Relaxed point defects in Y3AlO6 (Cmc21)

Each is one defect in a periodic cell, named by the atoms that it adds and removes. Nearby atoms may have rearranged, and its site needn't be the most stable one. Unless it was free, the lattice is the bulk crystal's, which may come from another functional.

One O vacancy (Al8O47Y24, charge -1, atomic moments summing to 0.6 μB), loosely relaxed in HSE06:
79
Lattice="-8.8177 0 5.3545 -8.8177 0 -5.3545 0 -11.0506 0" pbc="T T T"
Y -8.825 -9.904 -5.346
Al -8.845 -3.388 -4.937
O -8.843 -5.025 -4.242
O -7.501 -2.651 -4.064
O -10.187 -2.636 -4.059
O -8.832 -7.844 -4.012
O -10.229 -10.891 -3.896
Y -8.804 -1.145 -2.677
Y -6.106 -9.977 -2.483
Y -10.525 -4.353 -2.456
Y -11.516 -9.889 -2.449
Y -7.119 -4.35 -2.449
Al -4.501 -2.075 -2.273
Al -8.8 -7.696 -2.249
Al -13.235 -2.149 -2.231
O -8.806 -6.043 -1.568
O -13.212 -0.505 -1.555
O -4.347 -0.475 -1.482
O -10.161 -8.43 -1.369
O -7.462 -8.433 -1.35
O -14.57 -2.941 -1.378
O -11.875 -2.904 -1.373
O -3.12 -2.875 -1.398
O -13.214 -8.701 -1.323
O -4.392 -8.688 -1.319
O -8.814 -3.197 -1.32
O -5.782 -2.897 -1.334
O -14.645 -5.723 -1.224
O -11.805 -5.702 -1.228
O -5.823 -5.693 -1.226
O -2.998 -5.673 -1.224
O -10.23 -0.17 -1.216
O -7.424 -0.162 -1.184
Y -8.814 -9.912 -0.006
Y -13.227 -4.395 -0.016
Y -4.419 -4.369 -0.022
Y -15.925 -6.714 0.233
Y -10.51 -6.692 0.227
Y -7.108 -6.71 0.218
Y -1.706 -6.685 0.22
Y -11.517 -1.167 0.234
Y -2.719 -1.168 0.214
Y -14.913 -1.174 0.343
Y -6.114 -1.161 0.252
Al -13.203 -8.9 0.434
Al -4.413 -8.904 0.434
Al -8.806 -3.376 0.437
O -13.166 -10.541 1.115
O -4.414 -10.534 1.149
O -8.821 -5.019 1.109
O -14.546 -8.142 1.303
O -11.858 -8.144 1.309
O -5.753 -8.147 1.322
O -3.06 -8.147 1.306
O -10.146 -2.611 1.307
O -7.466 -2.62 1.321
O -13.16 -2.406 1.335
O -8.811 -7.864 1.355
O -11.814 -5.364 1.449
O -4.414 -2.337 1.362
O -10.215 -10.879 1.472
O -7.394 -10.875 1.5
O -14.65 -5.354 1.456
O -5.829 -5.35 1.453
O -3.004 -5.345 1.451
Y -13.23 -6.675 2.672
Y -4.41 -6.659 2.659
Y -8.807 -1.126 2.699
Y -11.524 -9.879 2.92
Y -7.124 -4.371 2.91
Y -10.571 -4.306 2.89
Y -6.101 -9.894 2.956
Al -8.817 -7.665 3.11
O -8.804 -6.027 3.796
O -10.175 -8.403 3.98
O -7.476 -8.429 3.985
O -8.846 -3.184 4.017
O -10.222 -0.167 4.142
O -7.403 -0.168 4.216

One O vacancy (Al8O47Y24, charge -2, atomic moments summing to 1.2 μB), loosely relaxed in HSE06:
79
Lattice="-8.8177 0 5.3545 -8.8177 0 -5.3545 0 -11.0506 0" pbc="T T T"
Al -8.826 -3.372 -4.937
O -8.828 -5.019 -4.257
O -10.187 -2.643 -4.067
O -7.488 -2.643 -4.052
O -8.83 -7.845 -4.019
O -10.238 -10.887 -3.904
Y -8.81 -1.141 -2.692
Y -6.114 -9.98 -2.494
Y -10.516 -4.357 -2.459
Y -7.111 -4.337 -2.457
Y -11.52 -9.886 -2.45
Al -8.791 -7.705 -2.255
Al -4.502 -2.078 -2.274
Al -13.218 -2.149 -2.231
O -8.809 -6.048 -1.589
O -13.185 -0.501 -1.56
O -4.368 -0.489 -1.457
O -10.152 -8.432 -1.377
O -14.555 -2.939 -1.393
O -11.86 -2.903 -1.375
O -3.117 -2.878 -1.402
O -4.395 -8.688 -1.31
O -13.155 -8.644 -1.339
O -7.456 -8.426 -1.341
O -8.81 -3.209 -1.324
O -5.779 -2.902 -1.33
O -14.651 -5.722 -1.225
O -11.81 -5.69 -1.233
O -5.825 -5.697 -1.226
O -3 -5.674 -1.227
O -10.226 -0.167 -1.214
O -7.421 -0.183 -1.182
Y -17.608 -9.928 0.006
Y -8.792 -9.919 -0.009
Y -13.233 -4.375 -0.015
Y -4.418 -4.367 -0.031
Y -15.922 -6.723 0.241
Y -10.554 -6.739 0.212
Y -7.114 -6.707 0.222
Y -1.707 -6.693 0.213
Y -2.719 -1.159 0.212
Y -11.522 -1.154 0.251
Y -14.893 -1.082 0.326
Y -6.098 -1.138 0.264
Al -13.295 -8.981 0.412
Al -4.422 -8.906 0.444
Al -8.804 -3.381 0.431
O -4.394 -10.537 1.149
O -8.805 -5.021 1.105
O -13.029 -10.587 1.186
O -11.911 -8.162 1.276
O -5.752 -8.132 1.326
O -3.058 -8.141 1.301
O -8.834 -7.859 1.341
O -10.154 -2.63 1.298
O -7.464 -2.622 1.312
O -13.166 -2.422 1.342
O -14.545 -8.113 1.358
O -11.812 -5.371 1.445
O -14.645 -5.345 1.449
O -3 -5.345 1.447
O -4.407 -2.343 1.363
O -10.179 -10.871 1.463
O -7.366 -10.86 1.503
O -5.828 -5.339 1.45
Y -13.232 -6.691 2.656
Y -4.409 -6.667 2.655
Y -8.813 -1.129 2.675
Y -11.538 -9.881 2.899
Y -7.121 -4.359 2.912
Y -10.562 -4.315 2.889
Y -6.1 -9.911 3.075
Al -8.837 -7.659 3.098
O -8.823 -6.02 3.78
O -10.194 -8.387 3.966
O -7.499 -8.409 3.974
O -8.846 -3.195 4.012
O -10.246 -0.169 4.128
O -7.488 -0.26 4.171

One O vacancy (Al8O47Y24, charge -3, atomic moments summing to 0.6 μB), relaxed in HSE06:
79
Lattice="-8.8177 0 5.3545 -8.8177 0 -5.3545 0 -11.0506 0" pbc="T T T"
Al -8.813 -3.368 -4.938
O -8.814 -5.018 -4.263
O -10.18 -2.647 -4.069
O -8.833 -7.838 -4.024
O -7.482 -2.641 -4.045
O -10.24 -10.889 -3.908
Y -8.812 -1.138 -2.691
Y -6.131 -9.978 -2.513
Y -7.101 -4.321 -2.461
Y -11.532 -9.894 -2.449
Y -10.499 -4.371 -2.449
Al -8.784 -7.709 -2.258
Al -4.486 -2.081 -2.27
Al -13.19 -2.148 -2.231
O -8.809 -6.048 -1.605
O -13.147 -0.502 -1.565
O -13.129 -8.605 -1.361
O -10.148 -8.442 -1.396
O -14.531 -2.936 -1.402
O -11.841 -2.911 -1.371
O -3.099 -2.884 -1.408
O -4.374 -0.504 -1.429
O -4.398 -8.689 -1.303
O -7.46 -8.417 -1.321
O -8.798 -3.218 -1.317
O -5.764 -2.904 -1.326
O -14.657 -5.715 -1.226
O -11.816 -5.694 -1.24
O -5.83 -5.693 -1.227
O -3.002 -5.669 -1.226
O -10.221 -0.166 -1.211
O -7.419 -0.207 -1.171
Y -17.555 -9.927 0.025
Y -8.775 -9.927 -0.015
Y -13.228 -4.37 -0.015
Y -4.411 -4.367 -0.035
Y -10.65 -6.842 0.199
Y -15.922 -6.712 0.248
Y -7.142 -6.678 0.223
Y -1.714 -6.7 0.204
Y -2.703 -1.15 0.203
Y -11.512 -1.143 0.266
Y -6.076 -1.108 0.28
Y -14.86 -1.037 0.325
Al -13.486 -9.104 0.379
Al -4.438 -8.899 0.447
Al -8.782 -3.374 0.436
O -8.755 -5.002 1.124
O -12.967 -10.668 1.247
O -4.39 -10.527 1.154
O -12.005 -8.219 1.248
O -5.764 -8.104 1.315
O -3.067 -8.133 1.295
O -8.877 -7.844 1.328
O -10.144 -2.638 1.297
O -7.449 -2.6 1.313
O -13.161 -2.444 1.349
O -14.58 -8.054 1.428
O -11.805 -5.4 1.44
O -14.638 -5.32 1.443
O -5.821 -5.32 1.446
O -2.99 -5.341 1.447
O -4.386 -2.342 1.364
O -10.152 -10.863 1.458
O -7.352 -10.838 1.51
Y -4.415 -6.669 2.647
Y -13.241 -6.71 2.651
Y -8.806 -1.117 2.672
Y -11.555 -9.888 2.885
Y -10.547 -4.338 2.88
Y -7.111 -4.343 2.907
Y -6.098 -9.891 3.135
Al -8.869 -7.642 3.084
O -8.854 -6.003 3.768
O -10.224 -8.364 3.95
O -7.525 -8.373 3.949
O -8.838 -3.196 4.012
O -10.24 -0.165 4.121
O -7.493 -0.296 4.171

One O vacancy (Al8O47Y24, charge -4), relaxed in HSE06:
79
Lattice="-8.8177 0 5.3545 -8.8177 0 -5.3545 0 -11.0506 0" pbc="T T T"
Al -8.858 -3.401 -4.965
O -8.862 -5.05 -4.289
O -10.207 -2.671 -4.087
O -7.514 -2.699 -4.099
O -8.827 -7.854 -4.026
O -10.228 -10.902 -3.906
Y -8.757 -1.147 -2.689
Y -6.082 -10.057 -2.499
Y -10.498 -4.378 -2.462
Y -7.085 -4.301 -2.465
Y -11.516 -9.906 -2.449
Al -4.711 -1.919 -2.352
Al -8.771 -7.715 -2.261
Al -13.196 -2.161 -2.225
O -8.794 -6.047 -1.626
O -3.201 -2.809 -1.452
O -13.134 -0.521 -1.546
O -13.112 -8.608 -1.357
O -10.141 -8.437 -1.394
O -14.538 -2.969 -1.42
O -11.84 -2.931 -1.388
O -4.38 -8.656 -1.288
O -7.456 -8.416 -1.314
O -8.794 -3.224 -1.33
O -4.346 -0.414 -1.328
O -14.655 -5.742 -1.234
O -11.802 -5.706 -1.245
O -5.82 -5.689 -1.238
O -2.997 -5.626 -1.232
O -5.805 -2.912 -1.24
O -10.21 -0.171 -1.213
O -7.444 -0.183 -1.118
Y -17.54 -9.947 0.036
Y -8.781 -9.919 -0.005
Y -13.228 -4.376 -0.027
Y -4.423 -4.327 -0.05
Y -10.636 -6.833 0.209
Y -15.914 -6.736 0.245
Y -7.131 -6.676 0.207
Y -1.706 -6.68 0.187
Y -2.717 -1.152 0.181
Y -11.517 -1.147 0.265
Y -6.08 -1.101 0.301
Al -13.468 -9.111 0.386
Al -8.764 -3.376 0.425
Y -14.849 -1.073 0.378
Al -4.426 -8.894 0.458
O -8.745 -5.011 1.09
O -4.399 -10.498 1.223
O -12.925 -10.672 1.254
O -11.988 -8.217 1.253
O -5.753 -8.085 1.312
O -3.049 -8.126 1.293
O -8.863 -7.839 1.329
O -10.121 -2.624 1.272
O -7.45 -2.603 1.332
O -13.09 -2.511 1.308
O -14.562 -8.064 1.431
O -11.812 -5.407 1.432
O -14.646 -5.332 1.437
O -5.826 -5.313 1.442
O -2.999 -5.339 1.442
O -4.388 -2.327 1.371
O -10.141 -10.863 1.469
O -7.347 -10.829 1.536
Y -4.409 -6.668 2.636
Y -13.239 -6.719 2.654
Y -8.791 -1.11 2.676
Y -11.546 -9.893 2.905
Y -7.142 -4.378 2.907
Y -10.663 -4.218 2.856
Al -8.848 -7.648 3.086
Y -6.071 -9.917 3.16
O -8.796 -6.019 3.776
O -10.221 -8.346 3.939
O -7.517 -8.405 3.951
O -8.895 -3.21 3.986
O -10.218 -0.164 4.126
O -7.485 -0.307 4.188

One interstitial Ag atom (AgAl8O48Y24, charge +3), loosely relaxed in r2SCAN:
81
Lattice="-8.8177 0 5.3545 -8.8177 0 -5.3545 0 -11.0506 0" pbc="T T T"
Al -8.717 -3.419 -4.966
O -8.765 -5.044 -4.222
O -7.131 -2.868 -4.245
O -10.052 -2.651 -4.128
O -8.836 -7.952 -3.974
O -7.438 -0.088 -3.852
O -10.38 -10.9 -3.844
Y -13.243 -6.619 -2.651
Ag -6.909 -1.588 -2.69
Y -4.364 -6.694 -2.645
Y -11.637 -9.736 -2.46
Y -6.14 -9.749 -2.451
Y -10.469 -4.432 -2.478
Y -7.156 -4.602 -2.448
Y -9.586 -1.296 -2.415
Al -4.287 -2.175 -2.291
Al -13.054 -2.081 -2.344
Al -8.865 -7.685 -2.233
O -11.464 -2.492 -1.666
O -13.288 -0.443 -1.668
O -8.812 -6.028 -1.579
O -4.354 -0.544 -1.587
O -5.806 -2.874 -1.544
O -10.258 -8.311 -1.358
O -3.047 -2.964 -1.361
O -14.305 -2.926 -1.428
O -4.48 -8.704 -1.335
O -13.301 -8.629 -1.316
O -7.545 -8.468 -1.33
O -8.742 -3.204 -1.334
O -14.679 -5.681 -1.192
O -5.814 -5.726 -1.176
O -2.984 -5.725 -1.198
O -11.847 -5.538 -1.188
O -7.386 -0.297 -1.25
O -10.392 -10.964 -1.072
Y -0.069 -9.947 0.026
Y -4.36 -4.426 0.021
Y -14.773 -1.137 -0.045
Y -8.913 -9.779 0.096
Y -13.315 -4.407 0.107
Y -15.963 -6.759 0.192
Y -10.568 -6.652 0.242
Y -1.707 -6.732 0.24
Y -2.704 -1.2 0.16
Y -7.148 -6.661 0.298
Y -11.535 -1.113 0.347
Al -13.251 -8.914 0.423
Al -4.483 -8.867 0.424
Al -8.764 -3.372 0.439
Y -6.038 -1.108 0.354
O -13.251 -10.583 1.049
O -4.516 -10.516 1.077
O -8.777 -5.013 1.125
O -14.647 -8.251 1.303
O -11.919 -8.158 1.314
O -5.809 -8.107 1.325
O -3.129 -8.126 1.292
O -10.123 -2.603 1.288
O -7.415 -2.597 1.307
O -13.172 -2.359 1.321
O -4.359 -2.364 1.277
O -7.444 -10.835 1.4
O -8.891 -7.859 1.378
O -10.243 -10.856 1.532
O -14.623 -5.499 1.486
O -2.98 -5.356 1.465
O -11.817 -5.339 1.502
O -5.795 -5.331 1.471
Y -8.817 -1.139 2.665
Y -6.178 -9.783 2.876
Y -10.456 -4.405 2.924
Y -7.041 -4.298 2.903
Y -11.554 -9.87 2.952
Al -8.89 -7.675 3.135
O -8.883 -6.038 3.819
O -10.214 -8.454 4.033
O -7.547 -8.434 4.002
O -8.726 -3.156 4.01
O -7.422 -0.129 4.133
O -10.215 -0.178 4.153

One interstitial Ag atom (AgAl8O48Y24, charge -1), loosely relaxed in r2SCAN:
81
Lattice="-8.8177 0 5.3545 -8.8177 0 -5.3545 0 -11.0506 0" pbc="T T T"
Al -8.901 -3.495 -4.877
O -8.876 -5.137 -4.239
O -8.807 -7.898 -3.962
O -10.227 -2.744 -4.041
O -7.36 -10.989 -3.893
O -10.04 -10.734 -3.912
O -7.602 -2.775 -3.919
O -11.828 -0.963 -2.797
Y -13.243 -6.67 -2.652
Y -4.416 -6.648 -2.638
Y -8.922 -1.144 -2.628
Y -11.382 -9.851 -2.532
Y -6.087 -9.943 -2.451
Y -10.542 -4.387 -2.392
Y -7.146 -4.376 -2.368
Al -13.063 -2.129 -2.303
Al -8.778 -7.672 -2.215
Al -4.431 -2.151 -2.211
O -8.788 -6.015 -1.551
O -4.448 -0.519 -1.522
O -14.501 -2.928 -1.42
O -5.791 -2.917 -1.361
O -3.08 -2.922 -1.354
O -4.419 -8.655 -1.333
O -13.221 -8.626 -1.266
O -10.132 -8.379 -1.327
O -7.44 -8.423 -1.339
O -8.874 -3.174 -1.257
O -11.82 -5.759 -1.176
O -14.653 -5.701 -1.185
O -5.827 -5.705 -1.179
O -2.992 -5.725 -1.173
O -11.881 -3.027 -1.222
O -7.425 -0.188 -1.219
O -10.159 -0.12 -1.079
Ag -13.426 -10.955 -0.981
Y -17.563 -9.902 -0.012
Y -8.825 -9.894 0.016
Y -13.223 -4.398 0.019
Y -4.419 -4.381 0.028
Y -7.15 -6.663 0.249
Y -15.208 -1.484 0.222
Y -6.129 -1.186 0.249
Y -15.956 -6.667 0.275
Y -10.504 -6.68 0.278
Y -1.717 -6.73 0.278
Y -11.407 -1.298 0.317
Al -4.473 -8.871 0.402
Y -2.756 -1.174 0.419
Al -13.193 -8.785 0.521
Al -8.821 -3.412 0.481
O -4.661 -10.496 1.026
O -8.811 -5.068 1.108
O -13.114 -10.367 1.346
O -3.108 -8.177 1.296
O -14.593 -8.097 1.343
O -5.782 -8.066 1.289
O -4.575 -2.527 1.309
O -11.843 -8.044 1.376
O -8.8 -7.895 1.408
O -10.155 -2.702 1.409
O -7.506 -2.643 1.351
O -13.289 -2.334 1.383
O -10.237 -10.909 1.54
O -7.502 -10.918 1.452
O -5.841 -5.365 1.485
O -3.013 -5.386 1.509
O -14.672 -5.323 1.504
O -11.805 -5.307 1.503
Y -6.332 -9.717 2.723
Y -8.866 -1.158 2.737
Y -7.076 -4.319 2.913
Y -11.535 -9.906 2.984
Y -10.522 -4.374 2.988
Al -8.866 -7.622 3.145
O -8.871 -5.981 3.798
O -10.167 -8.413 4.031
O -7.49 -8.336 4
O -8.756 -3.167 4.11
O -7.44 -0.179 4.113
O -10.255 -0.193 4.219

One interstitial Ag atom (AgAl8O48Y24, charge -3), loosely relaxed in r2SCAN:
81
Lattice="-8.8177 0 5.3545 -8.8177 0 -5.3545 0 -11.0506 0" pbc="T T T"
Y -8.813 -9.932 -5.294
Al -9.03 -3.452 -5.014
O -9.016 -5.087 -4.299
O -7.625 -2.796 -4.218
O -10.299 -2.648 -4.096
O -8.849 -7.895 -4.027
O -10.312 -10.891 -3.846
O -7.517 -10.9 -3.816
Y -8.934 -1.192 -2.693
Y -7.332 -4.677 -2.594
Y -10.637 -4.37 -2.486
Al -4.254 -1.748 -2.45
Y -6.083 -10.058 -2.385
Y -11.565 -9.91 -2.39
Al -8.847 -7.751 -2.278
Al -13.307 -2.188 -2.152
Ag -6.448 -2.383 -1.692
O -8.855 -6.103 -1.63
O -8.966 -3.235 -1.546
O -13.274 -0.544 -1.484
O -7.484 -8.47 -1.412
O -10.192 -8.442 -1.364
O -11.933 -2.967 -1.396
O -13.245 -8.731 -1.252
O -4.422 -8.645 -1.282
O -14.665 -5.799 -1.259
O -11.824 -5.786 -1.253
O -5.848 -5.782 -1.281
O -3.012 -5.584 -1.297
O -14.64 -2.999 -1.32
O -4.356 -0.275 -1.263
O -3.52 -2.892 -1.172
O -10.237 -0.18 -1.218
O -7.432 -0.224 -1.058
Y -13.281 -4.465 -0.068
Y -8.797 -9.873 -0.016
Y -4.552 -4.407 0.001
Y -1.739 -6.652 0.116
Y -15.92 -6.846 0.152
Y -7.123 -6.707 0.225
Al -8.425 -3.375 0.233
Y -2.8 -1.149 0.232
Y -10.496 -6.666 0.252
Y -11.446 -1.247 0.3
Y -14.965 -1.343 0.424
Al -13.217 -8.964 0.499
Al -4.424 -8.92 0.465
Y -6.109 -1.053 0.587
O -8.614 -5.045 0.958
O -9.894 -2.665 0.968
O -13.208 -10.6 1.212
O -13.108 -2.602 1.183
O -4.447 -10.508 1.303
O -14.611 -8.275 1.321
O -5.775 -8.169 1.338
O -3.055 -8.167 1.308
O -11.89 -8.138 1.311
O -8.815 -7.85 1.343
O -10.139 -10.649 1.414
O -14.672 -5.497 1.403
O -3.104 -5.384 1.405
O -11.811 -5.341 1.402
O -5.881 -5.4 1.497
O -4.45 -2.327 1.455
O -7.452 -10.76 1.592
O -7.436 -2.551 1.6
O -11.362 -1.415 2.519
Y -4.442 -6.715 2.639
Y -13.192 -6.708 2.678
Y -10.957 -3.798 2.695
Y -8.959 -1.119 2.67
Y -11.516 -9.997 2.936
Y -7.272 -4.429 2.92
Y -6.104 -9.963 3.079
Al -8.823 -7.732 3.097
O -8.665 -6.144 3.844
O -7.51 -8.539 3.996
O -10.211 -8.393 3.953
O -9.122 -3.249 3.95
O -7.4 -0.279 4.24
O -10.167 -0.086 4.282

One interstitial Ag atom (AgAl8O48Y24, charge -2, atomic moments summing to 0.6 μB), loosely relaxed in r2SCAN:
81
Lattice="-8.8177 0 5.3545 -8.8177 0 -5.3545 0 -11.0506 0" pbc="T T T"
Y -8.815 -9.922 -5.3
Al -8.99 -3.432 -4.997
O -8.993 -5.075 -4.301
O -7.586 -2.783 -4.18
O -10.263 -2.633 -4.068
O -8.843 -7.889 -4.029
O -10.304 -10.874 -3.838
O -7.502 -10.91 -3.829
Y -8.944 -1.165 -2.687
Y -7.328 -4.727 -2.619
Y -10.622 -4.364 -2.465
Y -6.098 -10.003 -2.398
Y -11.572 -9.905 -2.382
Al -4.207 -1.795 -2.401
Al -8.863 -7.747 -2.279
Al -13.297 -2.177 -2.164
Ag -6.456 -2.386 -1.793
O -8.881 -6.096 -1.638
O -8.864 -3.242 -1.488
O -13.289 -0.535 -1.485
O -7.492 -8.46 -1.414
O -10.199 -8.446 -1.36
O -11.926 -2.947 -1.382
O -13.255 -8.723 -1.254
O -4.428 -8.658 -1.28
O -14.66 -5.771 -1.258
O -5.867 -5.765 -1.268
O -3.02 -5.602 -1.272
O -14.646 -2.977 -1.342
O -4.405 -0.318 -1.288
O -11.826 -5.762 -1.235
O -10.255 -0.188 -1.205
O -3.457 -2.908 -1.135
O -7.438 -0.227 -1.101
Y -8.805 -9.882 -0.018
Y -13.281 -4.445 -0.048
Y -4.53 -4.412 0.013
Y -15.913 -6.852 0.129
Y -1.728 -6.656 0.135
Y -7.121 -6.734 0.236
Y -10.512 -6.681 0.258
Al -8.561 -3.422 0.285
Y -11.48 -1.232 0.323
Y -2.78 -1.145 0.251
Y -14.971 -1.304 0.364
Al -13.226 -8.964 0.496
Al -4.415 -8.911 0.469
Y -6.078 -1.034 0.515
O -8.629 -5.08 0.955
O -9.985 -2.713 0.997
O -13.223 -10.6 1.212
O -13.181 -2.558 1.23
O -4.433 -10.515 1.275
O -14.62 -8.277 1.322
O -5.771 -8.177 1.347
O -3.054 -8.156 1.318
O -11.901 -8.145 1.32
O -8.822 -7.867 1.338
O -10.139 -10.659 1.419
O -14.661 -5.514 1.399
O -3.08 -5.367 1.428
O -11.815 -5.338 1.424
O -7.444 -2.591 1.441
O -4.45 -2.324 1.444
O -5.875 -5.404 1.489
O -7.438 -10.79 1.56
O -11.351 -1.418 2.538
Y -13.192 -6.708 2.686
Y -4.43 -6.705 2.653
Y -8.96 -1.117 2.664
Y -10.915 -3.853 2.755
Y -11.521 -9.997 2.937
Y -7.247 -4.428 2.912
Y -6.111 -9.951 3.047
Al -8.834 -7.727 3.091
O -8.667 -6.131 3.825
O -7.515 -8.535 3.983
O -10.215 -8.39 3.958
O -9.068 -3.227 3.962
O -7.417 -0.272 4.208
O -10.17 -0.082 4.284

One interstitial Ag atom (AgAl16O96Y48, charge +1), loosely relaxed in r2SCAN:
161
Lattice="8.8177 0 10.709 -8.8177 0 10.709 8.8177 -11.0506 0" pbc="T T T"
O 5.75 -8.156 1.305
O 1.296 -2.629 1.279
Y 4.419 -6.67 2.659
Y -0.027 -1.133 2.683
Y 1.633 -4.379 2.765
Y 6.101 -9.874 2.9
O 2.929 -2.783 3.822
O 4.396 -8.68 4.041
O 7.469 -8.421 3.98
O 3.055 -5.666 4.145
O 5.902 -5.737 4.126
O -0.12 -3.123 4.054
O -1.448 -0.166 4.144
O 1.385 -0.138 4.141
Y 8.793 -9.894 5.35
Y 4.676 -4.424 5.363
Y 1.78 -6.861 5.541
Ag 2.063 -3.987 5.489
Y 7.169 -6.742 5.6
Y -2.809 -1.091 5.594
Y 2.7 -1.042 5.585
Al 4.433 -8.925 5.787
Al -0.285 -3.255 5.812
O 13.211 -10.54 6.448
O 4.398 -10.567 6.457
O 8.801 -5.034 6.455
O -0.167 -4.903 6.506
O 7.396 -2.663 6.643
O 3.079 -8.204 6.676
O 5.766 -8.171 6.671
O 11.884 -8.139 6.673
O 8.828 -7.886 6.719
O -1.565 -2.546 6.745
O 1.113 -2.448 6.662
O 4.347 -2.378 6.687
O 7.375 -10.831 6.819
O 10.222 -10.804 6.823
O 5.867 -5.417 6.838
O 3.005 -5.423 6.872
Y 4.411 -6.705 8.072
Y -0.053 -1.077 8.053
Y 2.694 -9.907 8.28
Y 6.087 -9.868 8.289
Y 11.511 -9.857 8.285
Y 7.115 -4.363 8.293
Y -1.756 -4.328 8.286
Y 1.63 -4.413 8.366
Al 0.012 -7.671 8.463
Al 8.801 -7.668 8.469
Al 4.363 -2.163 8.45
Al -4.451 -2.138 8.467
O 0.005 -6.026 9.148
O 8.801 -6.019 9.138
O -4.447 -0.489 9.141
O 4.366 -0.512 9.12
O 1.349 -8.428 9.347
O 7.449 -8.406 9.349
O 3.009 -2.915 9.324
O 5.716 -2.902 9.329
O 4.39 -8.687 9.401
O 13.219 -8.686 9.389
O 10.148 -8.413 9.352
O -0.033 -3.161 9.398
O 8.775 -3.157 9.368
O -3.111 -2.884 9.363
O -3.012 -5.699 9.5
O 2.973 -5.717 9.523
O 5.803 -5.699 9.506
O 11.795 -5.693 9.488
O -7.441 -0.188 9.491
O 1.382 -0.154 9.5
O 7.369 -0.17 9.49
O -1.456 -0.148 9.518
Y -0.022 -9.915 10.702
Y 8.793 -9.898 10.727
Y -4.424 -4.378 10.697
Y 4.388 -4.383 10.717
Y -1.711 -6.699 10.934
Y 10.51 -6.719 10.918
Y -6.138 -1.171 10.944
Y 2.676 -1.173 10.935
Y 6.07 -1.166 10.937
Y 1.689 -6.719 10.977
Y 7.103 -6.693 10.955
Y -2.742 -1.163 10.956
Al 13.217 -8.904 11.139
Al -0.026 -3.369 11.148
Al 8.761 -3.362 11.114
Al 4.401 -8.901 11.153
O 13.213 -10.554 11.803
O 4.395 -10.548 11.823
O -0.024 -5.021 11.811
O 8.794 -5.011 11.795
O 3.054 -8.154 12.032
O 5.751 -8.154 12.027
O 11.872 -8.159 12.022
O -1.375 -2.626 12.025
O 1.326 -2.628 12.02
O 7.421 -2.625 12.005
O -4.428 -2.352 12.045
O -0.015 -7.891 12.062
O 8.805 -7.876 12.064
O 4.375 -2.359 12.063
O 1.395 -10.874 12.172
O 7.387 -10.874 12.186
O 10.216 -10.879 12.172
O 16.201 -10.88 12.167
O -3.009 -5.352 12.167
O 2.977 -5.352 12.183
O 11.803 -5.376 12.155
O 5.8 -5.348 12.174
Y 4.401 -6.659 13.399
Y -0.018 -1.142 13.386
Y 2.694 -9.863 13.61
Y 6.095 -9.867 13.63
Y 11.526 -9.901 13.612
Y -1.677 -4.366 13.586
Y 1.689 -4.35 13.629
Y 7.069 -4.326 13.621
Al 0 -7.671 13.812
Al 8.805 -7.666 13.814
Al -4.439 -2.128 13.792
Al 4.37 -2.136 13.816
O 0.014 -6.023 14.479
O 8.845 -6.014 14.476
O -4.412 -0.49 14.5
O 4.37 -0.482 14.481
O 4.398 -8.681 14.744
O 1.349 -8.409 14.693
O 7.466 -8.409 14.705
O 10.161 -8.434 14.676
O -0.032 -3.166 14.74
O -3.11 -2.921 14.681
O 3.021 -2.879 14.696
O 5.713 -2.876 14.706
O 1.38 -0.163 14.848
O 2.996 -5.685 14.855
O 5.822 -5.684 14.859
O -1.442 -0.18 14.854
Y 8.779 -9.918 16.058
Y 4.39 -4.362 16.073
Y 1.706 -6.693 16.296
Y 7.123 -6.658 16.315
Y -2.743 -1.155 16.294
Y 2.651 -1.183 16.3
Al 4.411 -8.882 16.496
Al -0.044 -3.388 16.491
O 5.767 -8.146 17.372
O 8.852 -7.846 17.411
O 1.288 -2.622 17.374
O 4.331 -2.347 17.424
O 7.372 -10.881 17.521
O 10.198 -10.867 17.529
O 2.972 -5.338 17.527
O 5.785 -5.343 17.535
Y 4.391 -6.655 18.734
Y -0.038 -1.143 18.734
Y 6.09 -9.869 18.974
Y 1.679 -4.349 18.97
O 7.469 -8.416 20.034
O 3.021 -2.891 20.055
